Relaxed structures: Cu2In

Biaxial strain was applied to Cu2In in the (010) plane. Positive strain is tensile. Indices refer to the conventional cell of the ordered crystal (C2/c). On the hexagonal axes of the simpler crystal in which Cu and In aren't told apart, (010) is of the type {10-10}. The atoms and the rest of the lattice relaxed, so that the only stress is the imposed one.

Cu2In (C2/c), relaxed in r2SCAN:
{"group": "C2/c", "cell": {"a": 8.103, "b": 4.821, "c": 5.452, "beta": 123.58}, "sites": [["Cu", "8f", 0.163, 0.0951, 0.7584], ["In", "4e", 0, 0.3901, 0.25]]}

Cu2In (C2/c), relaxed in PBEsol:
{"group": "C2/c", "cell": {"a": 8.064, "b": 4.791, "c": 5.422, "beta": 123.57}, "sites": [["Cu", "8f", 0.1632, 0.0947, 0.7583], ["In", "4e", 0, 0.3907, 0.25]]}

Cu2In (C2/c), relaxed in r2SCAN+SOC:
{"group": "C2/c", "cell": {"a": 8.098, "b": 4.818, "c": 5.449, "beta": 123.51}, "sites": [["Cu", "8f", 0.1631, 0.0951, 0.7584], ["In", "4e", 0, 0.3901, 0.25]]}

Cu2In (C2/c), relaxed in HSE12s:
{"group": "C2/c", "cell": {"a": 8.266, "b": 4.904, "c": 5.431, "beta": 122.75}, "sites": [["Cu", "8f", 0.1637, 0.0917, 0.758], ["In", "4e", 0, 0.3894, 0.25]]}

Cu2In (C2/c), -1.2% biaxial strain in the (010) plane, relaxed in r2SCAN:
{"group": "C2/c", "cell": {"a": 8.006, "b": 4.883, "c": 5.386, "beta": 123.58}, "sites": [["Cu", "8f", 0.1624, 0.0949, 0.7592], ["In", "4e", 0, 0.3873, 0.25]]}

Cu2In (C2/c), -1.2% biaxial strain in the (010) plane, relaxed in PBEsol:
{"group": "C2/c", "cell": {"a": 7.967, "b": 4.853, "c": 5.356, "beta": 123.56}, "sites": [["Cu", "8f", 0.1626, 0.0945, 0.7592], ["In", "4e", 0, 0.388, 0.25]]}

Cu2In (C2/c), -1.2% biaxial strain in the (010) plane, relaxed in r2SCAN+SOC:
{"group": "C2/c", "cell": {"a": 8.001, "b": 4.88, "c": 5.384, "beta": 123.51}, "sites": [["Cu", "8f", 0.1625, 0.0948, 0.7592], ["In", "4e", 0, 0.3874, 0.25]]}

Cu2In (C2/c), -1.2% biaxial strain in the (010) plane, relaxed in HSE06:
{"group": "C2/c", "cell": {"a": 8.129, "b": 4.947, "c": 5.35, "beta": 122.77}, "sites": [["Cu", "8f", 0.1635, 0.0921, 0.7597], ["In", "4e", 0, 0.3863, 0.25]]}

Cu2In (C2/c), +1.2% biaxial strain in the (010) plane, relaxed in r2SCAN:
{"group": "C2/c", "cell": {"a": 8.201, "b": 4.759, "c": 5.517, "beta": 123.58}, "sites": [["Cu", "8f", 0.1639, 0.095, 0.7578], ["In", "4e", 0, 0.3924, 0.25]]}

Cu2In (C2/c), +1.2% biaxial strain in the (010) plane, relaxed in PBEsol:
{"group": "C2/c", "cell": {"a": 8.161, "b": 4.727, "c": 5.486, "beta": 123.56}, "sites": [["Cu", "8f", 0.1641, 0.0947, 0.7578], ["In", "4e", 0, 0.393, 0.25]]}

Cu2In (C2/c), +1.2% biaxial strain in the (010) plane, relaxed in r2SCAN+SOC:
{"group": "C2/c", "cell": {"a": 8.196, "b": 4.756, "c": 5.515, "beta": 123.51}, "sites": [["Cu", "8f", 0.164, 0.0949, 0.7578], ["In", "4e", 0, 0.3925, 0.25]]}

Cu2In (C2/c), +1.2% biaxial strain in the (010) plane, relaxed in HSE06:
{"group": "C2/c", "cell": {"a": 8.326, "b": 4.831, "c": 5.48, "beta": 122.77}, "sites": [["Cu", "8f", 0.1644, 0.0914, 0.7579], ["In", "4e", 0, 0.3926, 0.25]]}

Cu2In (C2/c), +2.4% biaxial strain in the (010) plane, relaxed in r2SCAN:
{"group": "C2/c", "cell": {"a": 8.298, "b": 4.699, "c": 5.583, "beta": 123.58}, "sites": [["Cu", "8f", 0.1652, 0.0945, 0.7574], ["In", "4e", 0, 0.3948, 0.25]]}

Cu2In (C2/c), +2.4% biaxial strain in the (010) plane, relaxed in PBEsol:
{"group": "C2/c", "cell": {"a": 8.258, "b": 4.667, "c": 5.551, "beta": 123.56}, "sites": [["Cu", "8f", 0.1653, 0.0943, 0.7574], ["In", "4e", 0, 0.3952, 0.25]]}

Cu2In (C2/c), +2.4% biaxial strain in the (010) plane, relaxed in r2SCAN+SOC:
{"group": "C2/c", "cell": {"a": 8.293, "b": 4.697, "c": 5.58, "beta": 123.51}, "sites": [["Cu", "8f", 0.1653, 0.0946, 0.7575], ["In", "4e", 0, 0.3947, 0.25]]}

Cu2In (C2/c), +2.4% biaxial strain in the (010) plane, relaxed in HSE06:
{"group": "C2/c", "cell": {"a": 8.425, "b": 4.781, "c": 5.544, "beta": 122.77}, "sites": [["Cu", "8f", 0.1653, 0.091, 0.7573], ["In", "4e", 0, 0.3952, 0.25]]}

Cu2In (C2/c), +2.4% biaxial strain in the (010) plane, relaxed in HSE12s:
{"group": "C2/c", "cell": {"a": 8.464, "b": 4.801, "c": 5.561, "beta": 122.73}, "sites": [["Cu", "8f", 0.1651, 0.0905, 0.7565], ["In", "4e", 0, 0.3955, 0.25]]}

Cu2In (C2/c), +2.4% biaxial strain in the (010) plane, other dimensions held, relaxed in r2SCAN:
{"group": "C2/c", "cell": {"a": 8.298, "b": 4.821, "c": 5.583, "beta": 123.58}, "sites": [["Cu", "8f", 0.1636, 0.0955, 0.7585], ["In", "4e", 0, 0.3914, 0.25]]}

Cu2In (C2/c), +2.4% biaxial strain in the (010) plane, other dimensions held, relaxed in PBEsol:
{"group": "C2/c", "cell": {"a": 8.258, "b": 4.791, "c": 5.551, "beta": 123.56}, "sites": [["Cu", "8f", 0.1638, 0.0953, 0.7586], ["In", "4e", 0, 0.3918, 0.25]]}

Cu2In (C2/c), +2.4% biaxial strain in the (010) plane, other dimensions held, relaxed in r2SCAN+SOC:
{"group": "C2/c", "cell": {"a": 8.293, "b": 4.818, "c": 5.58, "beta": 123.51}, "sites": [["Cu", "8f", 0.1637, 0.0954, 0.7585], ["In", "4e", 0, 0.3915, 0.25]]}

Cu2In (C2/c), +2.4% biaxial strain in the (010) plane, other dimensions held, relaxed in HSE06:
{"group": "C2/c", "cell": {"a": 8.425, "b": 4.889, "c": 5.544, "beta": 122.77}, "sites": [["Cu", "8f", 0.164, 0.0916, 0.7583], ["In", "4e", 0, 0.3917, 0.25]]}
